Relaxed structures from a DFT study of the aqueous equilibrium [La(H2O)9]³⁺ + C3H2O4²⁻ ⇌ [La(C3H2O4)(H2O)8]⁺ + H2O; ligand, in any protonation state: malonate

They can include metastable forms and fragments. Learned potentials proposed many of the starting structures.

A dissolved species (3 C, 12 H, 1 La and 9 O atoms, charge +1, singlet), relaxed in B3LYP-D4 in a continuum of water:
25
pbc="F F F"
La 0.059 -0.322 0.615
O -2.18 -0.343 -0.434
C -2.738 -0.365 -1.586
O -3.932 -0.664 -1.774
C -1.88 -0.017 -2.818
C -0.599 0.705 -2.442
O 0.302 0.006 -1.858
O -0.5 1.941 -2.624
H -2.488 0.578 -3.512
H -1.634 -0.974 -3.307
O 0.016 2.307 0.161
O 1.693 -2.153 -0.304
O 0.268 -2.195 2.441
O -0.533 0.857 2.872
O 2.455 0.501 1.354
H 2.068 -1.959 -1.178
H -0.55 1.828 2.889
H 0.442 -1.935 3.36
H 3.172 0.359 0.716
H 0.828 2.763 0.431
H 0.868 -2.937 2.264
H -0.043 2.425 -0.813
H 2.444 -2.428 0.246
H 2.532 1.431 1.619
H -0.073 0.592 3.684

A dissolved species (3 C, 10 H, 1 La and 8 O atoms, charge +1, singlet), relaxed in B3LYP-D4 in a continuum of water:
22
pbc="F F F"
La -0.201 -0.851 -0.296
O 0.38 2.909 0.791
C 1.054 2.136 0.073
O 1.351 0.936 0.419
C 1.46 2.557 -1.327
C 0.597 1.877 -2.407
O -0.083 0.843 -2.072
O 0.61 2.356 -3.554
H 1.392 3.645 -1.456
H 2.501 2.249 -1.519
O -1.662 0.897 1.005
O 0.492 -1.547 2.126
O 0.942 -3.184 -0.56
O -2.459 -2.066 0.195
H -2.442 -2.997 0.469
H -0.132 -2.104 2.62
H 0.669 -3.789 -1.268
H -1.106 1.691 1.168
H 0.704 -0.811 2.722
H -3.115 -1.639 0.769
H -2.004 0.631 1.873
H 1.052 -3.74 0.229

A dissolved species (3 C, 8 H, 1 La and 7 O atoms, charge +1, singlet), relaxed in B3LYP-D4 in a continuum of water:
19
pbc="F F F"
La -0.371 -0.851 -0.813
O 0.64 -0.871 1.395
C 0.739 -0.012 2.345
O 1.129 -0.299 3.491
C 0.38 1.442 2.023
C -1.031 1.65 1.466
O -1.365 0.965 0.431
O -1.783 2.477 2.011
H 0.52 2.064 2.913
H 1.083 1.78 1.241
O -2.341 -2.43 -1.431
O 0.032 0.947 -2.635
O 2.133 -1.09 -1.427
H -3.032 -2.59 -0.768
H -2.135 -3.303 -1.805
H -0.62 1.663 -2.707
H 0.897 1.389 -2.613
H 2.726 -1.543 -0.806
H 2.401 -1.387 -2.311

A dissolved species (3 C, 12 H, 1 La and 9 O atoms, charge +1, singlet), relaxed in B3LYP-D4 in a continuum of water:
25
pbc="F F F"
La 0.065 -0.327 0.601
O -2.172 -0.35 -0.448
C -2.728 -0.382 -1.602
O -3.915 -0.703 -1.792
C -1.874 -0.018 -2.832
C -0.598 0.709 -2.452
O 0.307 0.013 -1.871
O -0.506 1.947 -2.627
H -2.487 0.579 -3.52
H -1.622 -0.969 -3.33
O 0.013 2.305 0.156
O 1.72 -2.136 -0.333
O 0.283 -2.199 2.43
O -0.541 0.84 2.858
O 2.442 0.496 1.421
H 2.035 -1.965 -1.235
H -0.503 1.808 2.914
H 0.674 -1.952 3.283
H 2.437 1.276 1.999
H 0.824 2.766 0.422
H 0.738 -3.014 2.166
H -0.05 2.424 -0.818
H 2.514 -2.355 0.18
H 3.104 0.692 0.739
H -0.159 0.514 3.689

A dissolved species (3 C, 18 H, 1 La and 12 O atoms, charge +1, singlet), relaxed in B3LYP-D4 in a continuum of water:
34
pbc="F F F"
La -0.537 0.778 -0.057
O 2.952 -4.045 -1.157
C 2.166 -3.211 -0.656
O 1.084 -2.825 -1.21
C 2.559 -2.629 0.716
C 1.551 -1.651 1.29
O 1.497 -0.496 0.759
O 0.803 -2.022 2.233
H 2.722 -3.471 1.404
H 3.524 -2.117 0.578
O 0.96 2.598 -1.299
O 0.666 -0.288 -2.176
O -1.142 -0.199 2.37
O -1.225 -1.742 -0.372
O -1.72 3.125 0.411
O 0.8 2.192 1.756
O -1.873 1.295 -2.301
O -3.171 0.529 0.381
H 0.714 2.776 -2.22
H 0.989 3.471 -0.875
H 0.941 -1.196 -1.899
H 1.49 0.177 -2.388
H -0.965 0.436 3.081
H -0.421 -0.891 2.443
H -1.58 -2.145 0.434
H -0.393 -2.243 -0.582
H -1.233 3.915 0.13
H -2.598 3.213 0.007
H 1.588 1.672 1.982
H 1.138 3.063 1.493
H -1.613 0.689 -3.014
H -2.84 1.233 -2.256
H -3.615 -0.067 -0.243
H -3.218 0.073 1.238

A dissolved species (3 C, 14 H, 1 La and 10 O atoms, charge +1, singlet), relaxed in B3LYP-D4 in a continuum of water:
28
pbc="F F F"
La -0.547 0.014 0.202
O 1.953 -0.177 0.398
C 2.706 0.261 -0.543
O 3.281 1.369 -0.508
C 2.837 -0.639 -1.771
C 1.479 -1.232 -2.144
O 0.473 -0.442 -2.052
O 1.384 -2.432 -2.477
H 3.552 -1.446 -1.554
H 3.223 -0.059 -2.623
O -0.59 -2.622 -0.272
O -1.528 1.718 1.996
O -2.328 1.291 -1.235
O 0.515 2.441 -0.309
O -2.883 -0.928 1.032
O -0.091 -1.081 2.554
H -0.768 -0.95 3.236
H 0.001 -2.836 -1.022
H -0.924 1.94 2.723
H 1.491 2.385 -0.293
H -3.205 1.453 -0.854
H -3.342 -1.551 0.446
H -0.292 -3.182 0.461
H 0.749 -0.839 2.977
H -2.062 2.133 -1.639
H -1.813 2.574 1.638
H -3.552 -0.27 1.279
H 0.283 3.108 0.356

A dissolved species (3 C, 18 H, 1 La and 12 O atoms, charge +1, singlet), relaxed in B3LYP-D4 in a continuum of water:
34
pbc="F F F"
La -0.539 0.675 -0.123
O 4.302 -1.544 0.949
C 3.235 -1.855 0.378
O 2.892 -1.423 -0.778
C 2.261 -2.807 1.072
C 0.877 -2.196 1.279
O 0.8 -0.93 1.386
O -0.118 -2.963 1.342
H 2.157 -3.724 0.474
H 2.65 -3.095 2.061
O -2.842 1.945 0.253
O 0.13 3.019 0.971
O -0.212 2.436 -2.099
O 0.416 -1.181 -1.732
O -2.25 0.28 -2.135
O 2.051 1.152 -0.55
O -1.102 0.784 2.513
O -2.107 -1.371 0.488
H -2.808 2.684 0.881
H -3.24 2.315 -0.551
H -0.39 3.24 1.76
H 0.048 3.79 0.388
H 0.35 3.208 -1.93
H -1.023 2.792 -2.496
H 1.33 -1.413 -1.402
H -0.086 -2.01 -1.73
H -1.879 -0.33 -2.792
H -3.097 -0.117 -1.875
H 2.245 1.673 -1.344
H 2.497 0.279 -0.688
H -2.009 0.512 2.724
H -0.55 0.01 2.727
H -2.519 -1.796 -0.279
H -1.471 -2.043 0.859

A dissolved species (3 C, 16 H, 1 La and 11 O atoms, charge +1, singlet), relaxed in B3LYP-D4 in a continuum of water:
31
pbc="F F F"
La -0.633 -0.247 -0.769
O 3.92 0.562 3.138
C 2.864 0.558 2.469
O 2.822 0.64 1.197
C 1.547 0.423 3.259
C 0.297 0.633 2.427
O -0.072 -0.328 1.673
O -0.3 1.74 2.486
H 1.539 -0.597 3.677
H 1.579 1.132 4.098
O -1.264 1.332 -2.791
O 1.104 1.701 -0.573
O 1.797 -1.268 -0.494
O -0.988 -2.771 -0.122
O -3.194 -0.812 -1
O -0.196 -1.521 -3.038
O -1.847 1.821 0.311
H -1.818 0.952 -3.49
H -1.699 2.164 -2.545
H 0.722 2.545 -0.288
H 1.732 1.428 0.149
H 2.252 -0.673 0.151
H 2.357 -1.273 -1.285
H -1.478 -3.336 -0.74
H -0.17 -3.256 0.075
H -3.433 -1.687 -1.343
H -3.748 -0.184 -1.489
H 0.027 -0.986 -3.816
H 0.442 -2.251 -3.038
H -2.785 1.69 0.518
H -1.374 1.868 1.193

A dissolved species (3 C, 18 H, 1 La and 12 O atoms, charge +1, singlet), relaxed in B3LYP-D4 in a continuum of water:
34
pbc="F F F"
La 0.47 0.499 0.518
O 0.197 -3.123 -1.725
C -0.735 -2.311 -1.96
O -0.602 -1.271 -2.683
C -2.09 -2.516 -1.283
C -2.15 -1.672 -0.004
O -1.052 -1.516 0.623
O -3.234 -1.16 0.359
H -2.211 -3.571 -0.99
H -2.916 -2.234 -1.949
O 1.544 0.237 -1.929
O -1.924 1.032 1.624
O 0.912 -0.642 2.893
O 0.674 2.982 -0.451
O 0.842 2.296 2.441
O -1.303 1.025 -1.438
O 1.794 -1.805 0.184
O 3.071 0.986 0.717
H 0.886 -0.368 -2.358
H 1.503 1.059 -2.441
H -2.537 0.342 1.276
H -2.344 1.883 1.426
H 0.701 -1.589 2.893
H 0.398 -0.271 3.627
H 1.569 3.297 -0.655
H 0.195 3.009 -1.295
H 0.32 2.161 3.247
H 0.608 3.186 2.132
H -1.218 0.222 -2.012
H -2.225 1.036 -1.139
H 1.317 -2.33 -0.501
H 2.69 -1.687 -0.166
H 3.533 1 -0.136
H 3.317 1.816 1.155

A dissolved species (3 C, 16 H, 1 La and 11 O atoms, charge +1, singlet), relaxed in B3LYP-D4 in a continuum of water:
31
pbc="F F F"
La -0.099 0.77 -0.556
O 0.239 -4.425 0.238
C 0.551 -3.388 0.862
O 1.565 -2.661 0.573
C -0.31 -2.93 2.039
C -0.972 -1.575 1.795
O -1.152 -1.213 0.586
O -1.309 -0.88 2.785
H -1.108 -3.662 2.236
H 0.31 -2.857 2.945
O 1.764 -0.062 1.076
O -1.739 -0.139 -2.413
O 1.121 -1.261 -1.705
O -1.689 2.777 -1.19
O -1.16 1.602 1.711
O 1.03 1.714 -2.759
O 1.377 2.858 0.117
H 1.636 0.167 2.009
H 1.729 -1.062 1.028
H -2.685 0.023 -2.267
H -1.667 -1.093 -2.572
H 1.376 -1.883 -0.977
H 1.942 -1.055 -2.177
H -1.513 3.244 -2.022
H -1.812 3.473 -0.525
H -0.607 2.179 2.26
H -1.292 0.765 2.234
H 1.062 2.68 -2.846
H 0.668 1.394 -3.601
H 0.922 3.715 0.139
H 1.821 2.785 0.976

A dissolved species (3 C, 14 H, 1 La and 10 O atoms, charge +1, singlet), relaxed in B3LYP-D4 in a continuum of water:
28
pbc="F F F"
La -0.592 -0.187 -0.146
O 2.931 0.817 2.771
C 2.355 0.689 1.673
O 1.096 0.508 1.544
C 3.217 0.732 0.397
C 2.389 1.045 -0.837
O 1.636 0.11 -1.278
O 2.399 2.204 -1.316
H 4.022 1.465 0.538
H 3.67 -0.268 0.294
O -0.444 2.313 -1.076
O -1.212 -1.538 2.062
O -2.317 1.264 1.205
O 0.405 -2.618 -0.38
O -2.899 -1.444 -0.557
O -1.047 -0.523 -2.742
H 0.501 2.47 -1.299
H -0.673 3.008 -0.439
H -0.786 -1.189 2.861
H -2.153 -1.61 2.287
H -2.459 0.996 2.127
H -2.2 2.226 1.233
H -0.196 -3.373 -0.285
H 0.917 -2.796 -1.185
H -2.928 -2.105 -1.267
H -3.321 -1.872 0.205
H -0.396 -0.085 -3.313
H -1.912 -0.239 -3.078

A dissolved species (3 C, 18 H, 1 La and 12 O atoms, charge +1, singlet), relaxed in B3LYP-D4 in a continuum of water:
34
pbc="F F F"
La -0.83 -0.313 0.457
O 1.398 0.654 -2.853
C 2.655 0.842 -2.746
O 3.413 1.068 -3.713
C 3.304 0.746 -1.351
C 2.332 0.976 -0.207
O 1.672 -0.025 0.218
O 2.196 2.144 0.246
H 4.133 1.464 -1.304
H 3.724 -0.27 -1.277
O -2.933 0.937 1.479
O -0.112 -1.398 -1.89
O -0.369 -0.43 3.086
O -2.558 -2.108 1.443
O -0.088 1.998 1.633
O -0.661 1.572 -1.382
O 0.4 -2.626 0.884
O -2.904 -0.674 -1.209
H -3.545 0.327 1.923
H -2.728 1.617 2.141
H 0.402 -2.206 -1.745
H 0.528 -0.745 -2.271
H -0.055 0.477 3.245
H 0.363 -1.005 3.357
H -2.226 -2.669 2.162
H -2.909 -2.726 0.783
H 0.785 2.169 1.175
H -0.644 2.77 1.447
H 0.135 1.34 -1.929
H -0.45 2.428 -0.978
H 0.215 -3.08 1.722
H 1.364 -2.516 0.86
H -2.522 -0.832 -2.088
H -3.483 0.096 -1.318

A dissolved species (3 C, 18 H, 1 La and 12 O atoms, charge +1, singlet), relaxed in B3LYP-D4 in a continuum of water:
34
pbc="F F F"
La -0.532 0.673 -0.082
O 4.31 -1.594 0.942
C 3.243 -1.873 0.354
O 2.909 -1.388 -0.784
C 2.26 -2.847 1.003
C 0.876 -2.24 1.227
O 0.799 -0.979 1.372
O -0.118 -3.009 1.269
H 2.155 -3.737 0.365
H 2.643 -3.18 1.98
O -2.858 1.913 0.302
O 0.042 3.098 0.906
O -0.178 2.382 -2.106
O 0.433 -1.146 -1.733
O -2.243 0.285 -2.103
O 2.058 1.172 -0.441
O -1.046 0.804 2.547
O -2.111 -1.366 0.531
H -2.807 2.721 0.837
H -3.303 2.181 -0.518
H -0.453 3.342 1.703
H -0.1 3.83 0.285
H 0.417 3.135 -1.967
H -0.978 2.758 -2.504
H 1.353 -1.371 -1.41
H -0.058 -1.981 -1.739
H -1.844 -0.273 -2.79
H -3.07 -0.164 -1.867
H 2.283 1.743 -1.19
H 2.507 0.308 -0.616
H -1.972 0.639 2.787
H -0.568 -0.005 2.801
H -2.578 -1.769 -0.216
H -1.472 -2.061 0.855

A dissolved species with 12 outer waters (3 C, 42 H, 1 La and 24 O atoms, charge +1, singlet), relaxed in B3LYP-D4 in a continuum of water:
70
pbc="F F F"
La -0.739 0.634 0.318
O 3.354 -3.7 0.614
C 2.882 -2.61 1.012
O 3 -1.508 0.381
C 2.07 -2.583 2.313
C 0.642 -2.178 1.966
O 0.343 -0.95 2.043
O -0.157 -3.067 1.564
H 2.086 -3.575 2.779
H 2.508 -1.834 2.987
O -3.293 1.468 0.332
O -0.758 3.287 0.804
O 0.102 1.942 -1.839
O 0.661 -1.051 -1.163
O -1.954 0.091 -2.052
O 1.916 1.033 0.603
O -1.72 1.052 2.827
O -2.206 -1.588 0.624
H -3.43 2.179 0.986
H -3.55 1.852 -0.534
H -1.511 3.496 1.402
H -0.981 3.733 -0.042
H 1.067 2.133 -1.866
H -0.362 2.803 -1.933
H 1.525 -1.214 -0.735
H 0.273 -1.949 -1.262
H -1.208 0.253 -2.652
H -2.187 -0.864 -2.154
H 2.334 1.419 -0.202
H 2.33 0.144 0.712
H -2.335 0.302 3.026
H -0.952 0.973 3.441
H -2.515 -1.97 -0.225
H -1.525 -2.228 0.971
O -3.444 -1.059 3.003
H -4.365 -0.769 2.925
H -3.173 -1.32 2.091
O 3.35 0.064 -3.484
H 2.492 -0.335 -3.697
H 3.807 -0.6 -2.902
O 2.448 -4.335 -1.904
H 2.886 -4.091 -1.053
H 2.737 -3.655 -2.532
O -2.48 -2.575 -1.954
H -1.663 -3.114 -1.831
H -3.128 -3.14 -2.401
O -2.969 3.366 2.447
H -2.565 2.558 2.854
H -3.284 3.926 3.171
O -0.143 -3.742 -1.169
H 0.754 -4.023 -1.474
H -0.089 -3.684 -0.192
O 1.552 2.997 2.472
H 0.751 3.315 2.008
H 1.869 2.297 1.855
O -3.539 2.302 -2.287
H -4.31 2.292 -2.874
H -3.065 1.448 -2.425
O 0.722 0.854 4.097
H 1.04 1.662 3.632
H 0.814 0.144 3.423
O 2.825 2.066 -1.762
H 3.076 1.371 -2.43
H 3.415 2.82 -1.902
O -1.565 4.127 -1.732
H -1.543 4.938 -2.261
H -2.359 3.619 -2.023
O 4.637 -1.563 -1.757
H 4.041 -1.594 -0.959
H 4.754 -2.488 -2.019

A dissolved species with 12 outer waters (3 C, 42 H, 1 La and 24 O atoms, charge +1, singlet), relaxed in B3LYP-D4 in a continuum of water:
70
pbc="F F F"
La -0.51 0.179 0.013
O 4.396 -1.543 0.738
C 3.398 -2.153 0.269
O 2.972 -1.986 -0.918
C 2.611 -3.11 1.158
C 1.197 -2.584 1.407
O 1.037 -1.331 1.422
O 0.261 -3.415 1.587
H 2.55 -4.099 0.682
H 3.106 -3.228 2.135
O -2.825 1.507 0.362
O 0.313 2.661 0.383
O -0.557 1.549 -2.312
O 0.337 -1.884 -1.552
O -2.402 -0.614 -1.663
O 1.975 0.539 -0.739
O -0.737 0.962 2.548
O -1.885 -1.785 1.226
H -2.662 2.247 0.99
H -3.015 1.944 -0.507
H -0.329 3.25 0.818
H 0.659 3.127 -0.409
H 0.159 2.219 -2.389
H -0.436 0.884 -3.029
H 1.293 -2.055 -1.359
H -0.126 -2.738 -1.377
H -2.058 -0.851 -2.542
H -3.002 -1.336 -1.375
H 2.405 1.149 -1.375
H 2.421 -0.327 -0.89
H -1.39 0.411 3.043
H 0.121 0.922 3.047
H -2.607 -2.198 0.703
H -1.2 -2.479 1.409
O -4.079 -2.304 -0.316
H -4.576 -1.577 0.142
H -4.705 -3.023 -0.481
O 3.732 2.033 -2.289
H 4.394 1.478 -1.799
H 3.8 1.751 -3.214
O 1.371 3.515 -2.028
H 2.285 3.172 -2.127
H 1.361 4.392 -2.44
O -3.013 2.715 -2.077
H -3.643 2.309 -2.691
H -2.138 2.312 -2.3
O -2.68 -0.688 3.573
H -2.507 -1.181 2.732
H -3.543 -0.267 3.438
O 5.464 0.375 -0.962
H 6.105 0.841 -0.405
H 5.065 -0.315 -0.371
O -1.808 3.389 2.109
H -2.17 3.91 2.841
H -1.402 2.579 2.507
O 1.661 0.893 3.788
H 1.824 1.685 4.322
H 2.311 0.945 3.039
O 3.367 1.01 1.676
H 2.808 0.991 0.868
H 3.847 0.162 1.609
O -0.786 -4.301 -0.846
H -1.751 -4.255 -0.76
H -0.448 -4.16 0.066
O -4.96 -0.111 1.006
H -4.219 0.508 0.789
H -5.764 0.343 0.714
O -0.496 -0.713 -3.825
H -0.047 -1.245 -3.12
H -0.129 -1.003 -4.672

A dissolved species with 12 outer waters (3 C, 38 H, 1 La and 22 O atoms, charge +1, singlet), relaxed in B3LYP-D4 in a continuum of water:
64
pbc="F F F"
La 0.431 0.314 -0.046
O 2.904 -0.06 -0.277
C 3.73 0.193 -1.205
O 4.848 0.733 -1.006
C 3.359 -0.15 -2.651
C 2.063 -0.933 -2.801
O 0.996 -0.379 -2.382
O 2.091 -2.075 -3.324
H 4.201 -0.684 -3.113
H 3.247 0.811 -3.18
O 0.585 -2.259 0.113
O -1.057 1.787 1.748
O -1.049 1.763 -1.706
O 1.636 2.679 0.277
O -2.072 -0.584 0.148
O 1.192 -0.339 2.389
H 0.37 -0.429 2.904
H 0.351 -2.771 -0.693
H -1.302 1.09 2.39
H 2.601 2.606 0.477
H -1.838 2.076 -1.205
H -2.213 -1.198 -0.62
H 0.136 -2.702 0.877
H 1.725 0.374 2.815
H -0.51 2.558 -1.945
H -0.501 2.438 2.236
H -2.67 0.177 0.007
H 1.269 3.147 1.059
O 4.268 2.361 1.074
H 4.608 1.736 0.377
H 4.864 3.125 1.07
O 0.007 -3.443 -2.32
H 0.754 -2.986 -2.799
H 0.102 -4.39 -2.498
O -0.661 -3.346 2.276
H -1.463 -3.805 1.927
H -0.998 -2.505 2.649
O 0.787 3.484 2.789
H 0.756 4.324 3.269
H 1.531 2.956 3.169
O 2.794 1.714 3.302
H 3.331 1.608 4.101
H 3.428 1.904 2.567
O -4.344 -3.312 -0.634
H -4.853 -2.601 -0.218
H -3.689 -2.851 -1.212
O -1.674 -0.746 2.861
H -2.473 -0.804 3.406
H -1.977 -0.804 1.924
O -2.833 -4.673 1.221
H -3.397 -4.17 0.58
H -3.451 -5.02 1.882
O -3.12 2.052 0.034
H -3.87 2.644 0.19
H -2.497 2.166 0.792
O 0.803 3.708 -2.127
H 0.563 4.644 -2.052
H 1.195 3.467 -1.253
O -2.11 0.126 -3.657
H -1.723 0.764 -3.01
H -2.937 0.535 -3.954
O -2.367 -2.094 -2.078
H -1.539 -2.612 -2.222
H -2.331 -1.338 -2.714

A dissolved species with 12 outer waters (3 C, 38 H, 1 La and 22 O atoms, charge +1, singlet), relaxed in B3LYP-D4 in a continuum of water:
64
pbc="F F F"
La -0.022 -0.244 -0.468
O 2.596 -0.661 -0.698
C 3.227 -0.066 -1.655
O 3.892 0.972 -1.495
C 3.077 -0.692 -3.041
C 1.672 -1.271 -3.177
O 0.713 -0.469 -2.914
O 1.507 -2.483 -3.455
H 3.837 -1.479 -3.159
H 3.245 0.076 -3.808
O -0.427 -2.741 -1.414
O -0.704 1.223 1.595
O -1.728 1.252 -1.748
O 1.241 2.116 -0.779
O -2.32 -1.085 0.392
O 0.64 -1.603 1.725
H 0.014 -1.394 2.456
H 0.165 -2.838 -2.194
H 0.091 1.598 2.049
H 2.199 1.99 -0.912
H -2.415 0.753 -2.268
H -2.803 -1.613 -0.278
H -0.082 -3.367 -0.726
H 1.508 -1.22 1.993
H -1.244 1.84 -2.378
H -1.278 1.968 1.307
H -2.971 -0.452 0.784
H 1.164 2.82 -0.081
O 1.568 1.947 2.938
H 2.154 1.233 2.592
H 1.268 1.638 3.827
O 1.187 4.005 1.165
H 1.323 3.39 1.923
H 0.311 4.394 1.311
O 0.767 -4.144 0.597
H 0.719 -3.326 1.141
H 1.62 -4.041 0.113
O 2.983 -0.179 1.908
H 3.86 -0.459 2.21
H 2.981 -0.276 0.917
O 2.984 -3.45 -0.93
H 2.89 -2.491 -0.736
H 2.633 -3.515 -1.835
O -3.089 -2.585 -1.814
H -3.563 -3.423 -1.912
H -2.124 -2.805 -1.775
O -4.022 0.735 1.517
H -4.932 0.682 1.19
H -3.653 1.561 1.126
O 0.566 0.839 5.26
H -0.128 0.314 4.797
H 0.082 1.441 5.845
O -3.531 -0.212 -3.11
H -3.453 -1.105 -2.696
H -4.445 0.065 -2.947
O -0.018 2.876 -3.109
H -0.245 3.817 -3.092
H 0.54 2.728 -2.308
O -1.129 -0.565 3.586
H -2.014 -0.922 3.754
H -1.235 0.127 2.889
O -2.578 2.758 0.352
H -2.337 2.322 -0.504
H -2.734 3.694 0.159
